Relaxed structures: P43212 ZnP2(001) on P42/mnm MgF2(110)

4 cells of ZnP2(001) on 5 of MgF2(110), with [110] along [1-11]; the film is strained by +1.8% and −5.0% in the plane and +1.3% along its normal. The learned potential PET-MAD placed the film on the substrate, for up to three pairs of terminations. DFT then relaxed up to 6 Å on each side of the interface, with the rest of the substrate held and the rest of the film rigid, and the same atoms of each slab alone.

The interface (120 F, 60 Mg, 64 P and 32 Zn atoms), relaxed in r2SCAN+rVV10:
276
Lattice="3.0267 6.4861 0 -12.1067 6.4861 0 0 0 51.2" pbc="T T F"
F -0.003 0.006 6.826
F -9.083 6.492 6.826
F -6.056 6.492 6.826
F -3.029 6.492 6.826
F -0.003 6.492 6.826
F -1.512 2.018 8.024
F -7.565 4.469 8.013
F -4.538 4.469 8.013
F -1.511 4.469 8.013
F 1.515 4.469 8.013
Mg -10.595 6.487 7.977
Mg -7.568 6.487 7.977
Mg -4.542 6.487 7.977
Mg -1.515 6.487 7.977
Mg 1.512 6.487 7.977
F -10.592 8.504 8.024
F -7.565 8.504 8.024
F -4.538 8.503 8.024
F -1.512 8.504 8.024
F -7.565 10.955 8.013
Mg -6.052 3.244 8.232
Mg -3.025 3.243 8.232
Mg 0.002 3.244 8.232
Mg -9.078 9.73 8.232
Mg -6.052 9.73 8.232
F -9.082 6.482 9.383
F -6.055 6.482 9.383
F -3.029 6.482 9.383
F -0.002 6.482 9.383
F 3.025 6.482 9.383
F -6.053 3.248 10.139
F -3.027 3.248 10.139
F 0 3.248 10.139
F -9.08 9.734 10.139
F -6.053 9.734 10.139
Mg 0 0 11.355
F -1.513 1.288 11.388
Mg -4.54 3.245 11.436
Mg -1.513 3.245 11.436
Mg 1.513 3.245 11.436
F -7.566 5.201 11.394
F -4.539 5.201 11.394
F -1.513 5.201 11.394
F 1.514 5.201 11.394
Mg -9.08 6.486 11.355
Mg -6.053 6.486 11.355
Mg -3.026 6.486 11.355
Mg 0 6.486 11.355
F -10.593 7.774 11.388
F -7.566 7.774 11.388
F -4.54 7.774 11.388
F -1.513 7.774 11.388
Mg -7.567 9.731 11.436
Mg -4.54 9.731 11.436
F -7.566 11.687 11.394
F -6.053 3.243 12.686
F -3.027 3.243 12.686
F 0 3.243 12.686
F -9.08 9.729 12.686
F -6.053 9.729 12.686
F 0 0 13.37
F -9.08 6.486 13.37
F -6.053 6.486 13.37
F -3.027 6.486 13.37
F 0 6.486 13.37
F -1.513 1.963 14.65
Mg -6.053 3.243 14.65
Mg -3.027 3.243 14.65
Mg 0 3.243 14.65
F -7.567 4.523 14.65
F -4.54 4.523 14.65
F -1.513 4.523 14.65
F 1.513 4.523 14.65
Mg -10.593 6.486 14.65
Mg -7.567 6.486 14.65
Mg -4.54 6.486 14.65
Mg -1.513 6.486 14.65
Mg 1.513 6.486 14.65
F -10.593 8.45 14.65
F -7.567 8.45 14.65
F -4.54 8.45 14.65
F -1.513 8.45 14.65
Mg -9.08 9.729 14.65
Mg -6.053 9.729 14.65
F -7.567 11.009 14.65
F 0 0 15.929
F -9.08 6.486 15.929
F -6.053 6.486 15.929
F -3.027 6.486 15.929
F 0 6.486 15.929
F -6.053 3.243 16.613
F -3.027 3.243 16.613
F 0 3.243 16.613
F -9.08 9.729 16.613
F -6.053 9.729 16.613
Mg 0 0 17.893
F -1.513 1.28 17.893
Mg -4.54 3.243 17.893
Mg -1.513 3.243 17.893
Mg 1.513 3.243 17.893
F -7.567 5.206 17.893
F -4.54 5.206 17.893
F -1.513 5.206 17.893
F 1.513 5.206 17.893
Mg -9.08 6.486 17.893
Mg -6.053 6.486 17.893
Mg -3.027 6.486 17.893
Mg 0 6.486 17.893
F -10.593 7.766 17.893
F -7.567 7.766 17.893
F -4.54 7.766 17.893
F -1.513 7.766 17.893
Mg -7.567 9.729 17.893
Mg -4.54 9.729 17.893
F -7.567 11.692 17.893
F -6.053 3.243 19.172
F -3.027 3.243 19.172
F 0 3.243 19.172
F -9.08 9.729 19.172
F -6.053 9.729 19.172
F 0 0 19.856
F -9.08 6.486 19.856
F -6.053 6.486 19.856
F -3.027 6.486 19.856
F 0 6.486 19.856
F -1.505 1.956 21.141
F -7.56 4.525 21.141
F 1.505 4.532 21.124
Mg -10.592 6.48 21.12
Mg -7.575 6.485 21.125
Mg -4.526 6.482 21.137
Mg -1.513 6.484 21.144
Mg 1.508 6.487 21.118
F -10.596 8.438 21.14
F -4.535 8.443 21.147
F -1.514 8.443 21.149
Mg -9.093 9.733 21.148
F -7.564 11.006 21.138
Mg -3.02 3.236 21.164
Mg 0.002 3.243 21.183
F -4.536 4.521 21.163
F -1.512 4.527 21.153
F -7.571 8.448 21.164
Mg -6.046 9.727 21.153
Mg -3.024 9.725 21.177
F -9.1 6.456 22.44
F -6.061 6.487 22.388
F 0.012 6.496 22.44
F -9.08 12.95 22.41
F -3.005 6.49 22.457
F -3.014 3.203 23.126
F -9.125 9.758 23.096
F -6.014 9.758 23.123
F 0.017 3.255 23.151
F -3.034 9.706 23.169
F -4.582 5.255 24.344
Mg -6.05 6.495 24.303
Mg -9.083 12.949 24.322
Mg -9.082 6.438 24.404
Mg -3.036 6.47 24.449
Mg 0.014 6.54 24.386
F -7.578 7.671 24.357
F -4.523 7.739 24.416
Mg -7.563 9.672 24.355
F -1.489 1.261 24.461
Mg -4.535 3.274 24.471
Mg -1.528 3.28 24.535
F -7.553 5.205 24.494
F -1.468 5.296 24.516
Mg -4.519 9.708 24.548
F -7.572 11.68 24.507
F 1.519 5.258 24.578
F -10.61 7.676 24.56
F -1.524 7.767 24.573
Mg -10.597 9.715 24.579
F -3.075 3.549 25.633
F -6.114 9.411 25.632
F -8.964 9.542 25.576
F -0.042 3.236 25.69
F -6.008 3.395 25.779
P -4.195 6.397 27.51
P -2.67 1.476 27.636
Zn -5.25 4.243 27.694
P -8.731 5.094 27.653
Zn -6.647 9.411 27.751
P -10.278 9.902 27.822
Zn -11.17 7.8 28.124
Zn -0.604 5.91 28.16
P -5.552 7.579 28.738
P -4.106 2.575 28.845
P -7.133 4.49 29.036
P -10.049 6.038 29.044
P -2.706 5.947 29.066
P -8.563 9.377 29.094
P -1.112 1.109 29.152
P 0.476 4.251 29.251
P -6.646 6.266 30.169
P -2.286 7.762 30.186
Zn -4.332 8.959 30.296
P -8.175 11.123 30.301
P -0.837 2.882 30.364
Zn -2.921 3.982 30.365
Zn -8.698 7.413 30.422
Zn 1.841 5.673 30.524
Zn 0.222 2.338 32.335
Zn -5.835 5.617 32.286
Zn -1.33 7.23 32.272
Zn -7.311 10.456 32.336
P -3.78 4.483 32.48
P 0.758 6.124 32.5
P -9.797 7.73 32.464
P -5.253 9.333 32.453
P -1.097 0.988 33.705
P -4.119 2.656 33.669
P -7.151 4.231 33.705
P 0.421 4.277 33.669
P -10.172 5.899 33.669
P -2.611 5.853 33.705
P -5.633 7.52 33.669
P -8.664 9.095 33.705
P -2.419 2.258 34.923
P -8.472 5.501 34.923
P -3.932 7.123 34.923
P -9.985 10.366 34.923
Zn -1.408 4.421 35.115
Zn -7.462 7.664 35.115
Zn -2.922 9.285 35.115
Zn -8.975 12.528 35.115
Zn -4.535 6.097 36.939
Zn 0.005 7.718 36.939
Zn -10.589 9.34 36.939
Zn -6.049 10.961 36.939
P -5.529 3.924 37.117
P -0.989 5.546 37.117
P -11.582 7.167 37.117
P -7.042 8.789 37.117
P -4.205 2.726 38.316
P 0.335 4.348 38.316
P -10.258 5.969 38.316
P -5.718 7.591 38.316
P -1.21 1.026 38.403
P -7.263 4.269 38.403
P -2.723 5.89 38.403
P -8.776 9.133 38.403
P -3.023 4.092 39.567
P 1.517 5.713 39.567
P -9.077 7.335 39.567
P -4.537 8.956 39.567
Zn -0.964 2.972 39.73
Zn -7.017 6.215 39.73
Zn -2.477 7.836 39.73
Zn -8.53 11.079 39.73
Zn -3.978 4.665 41.597
Zn 0.562 6.287 41.597
Zn -10.031 7.908 41.597
Zn -5.491 9.53 41.597
P 0.005 2.504 41.777
P -6.048 5.747 41.777
P -1.508 7.368 41.777
P -7.561 10.611 41.777
P -4.264 2.752 42.936
P 0.276 4.373 42.936
P -10.317 5.995 42.936
P -5.777 7.616 42.936
P -1.123 1.113 43.025
P -7.177 4.356 43.025
P -2.637 5.978 43.025
P -8.69 9.221 43.025
Zn -2.254 2.868 44.002
Zn -8.307 6.111 44.002
Zn -3.768 7.733 44.002
Zn -9.821 10.976 44.002
P -5.777 3.302 44.382
P -1.237 4.924 44.382
P -11.83 6.545 44.382
P -7.29 8.167 44.382

The strained slab of P43212 ZnP2(001) alone (64 P and 32 Zn atoms), relaxed in r2SCAN+rVV10:
96
Lattice="3.0267 6.4861 0 -12.1067 6.4861 0 0 0 30.24" pbc="T T F"
P -2.634 1.664 6.721
P -8.688 4.907 6.723
P -4.147 6.529 6.721
P -10.201 9.772 6.721
Zn -5.091 4.444 7.146
Zn -0.552 6.066 7.146
Zn -11.146 7.688 7.146
Zn -6.605 9.308 7.147
P -4.005 2.662 8.064
P 0.535 4.283 8.064
P -10.059 5.905 8.064
P -5.518 7.526 8.064
P -1.077 1.185 8.214
P -7.13 4.427 8.214
P -2.59 6.049 8.214
P -8.644 9.292 8.214
P -0.682 2.97 9.369
P -6.736 6.213 9.368
P -2.196 7.834 9.368
P -8.249 11.077 9.369
Zn -2.757 4.076 9.513
Zn 1.783 5.697 9.512
Zn -8.81 7.318 9.513
Zn -4.27 8.94 9.513
Zn 0.241 2.376 11.414
Zn -5.812 5.619 11.414
Zn -1.272 7.24 11.414
Zn -7.325 10.483 11.414
P -3.742 4.505 11.578
P 0.798 6.126 11.578
P -9.795 7.747 11.578
P -5.255 9.369 11.578
P -1.074 1.008 12.806
P -4.095 2.676 12.77
P -7.127 4.251 12.806
P 0.444 4.297 12.77
P -10.149 5.919 12.77
P -2.587 5.873 12.806
P -5.609 7.54 12.77
P -8.64 9.116 12.806
P -2.395 2.278 14.024
P -8.448 5.521 14.024
P -3.908 7.143 14.024
P -9.962 10.386 14.024
Zn -1.385 4.441 14.216
Zn -7.438 7.684 14.216
Zn -2.898 9.305 14.216
Zn -8.951 12.548 14.216
Zn -4.512 6.117 16.04
Zn 0.028 7.738 16.04
Zn -10.565 9.36 16.04
Zn -6.025 10.981 16.04
P -5.505 3.944 16.217
P -0.965 5.566 16.217
P -11.558 7.187 16.217
P -7.018 8.809 16.217
P -4.181 2.747 17.416
P 0.359 4.368 17.416
P -10.235 5.99 17.416
P -5.695 7.611 17.416
P -1.186 1.046 17.504
P -7.239 4.289 17.504
P -2.699 5.91 17.504
P -8.752 9.153 17.504
P -3 4.112 18.668
P 1.54 5.734 18.668
P -9.053 7.355 18.668
P -4.513 8.977 18.668
Zn -0.94 2.992 18.83
Zn -6.993 6.235 18.83
Zn -2.454 7.857 18.83
Zn -8.507 11.1 18.83
Zn -3.954 4.686 20.698
Zn 0.586 6.307 20.698
Zn -10.007 7.929 20.698
Zn -5.468 9.55 20.698
P 0.029 2.524 20.878
P -6.024 5.767 20.878
P -1.484 7.388 20.878
P -7.538 10.632 20.878
P -4.24 2.772 22.037
P 0.3 4.393 22.037
P -10.294 6.015 22.037
P -5.754 7.636 22.037
P -1.1 1.133 22.125
P -7.153 4.376 22.125
P -2.613 5.998 22.125
P -8.666 9.241 22.125
Zn -2.231 2.888 23.103
Zn -8.284 6.131 23.103
Zn -3.744 7.753 23.103
Zn -9.797 10.996 23.103
P -5.753 3.322 23.483
P -1.213 4.944 23.483
P -11.807 6.565 23.483
P -7.267 8.187 23.483
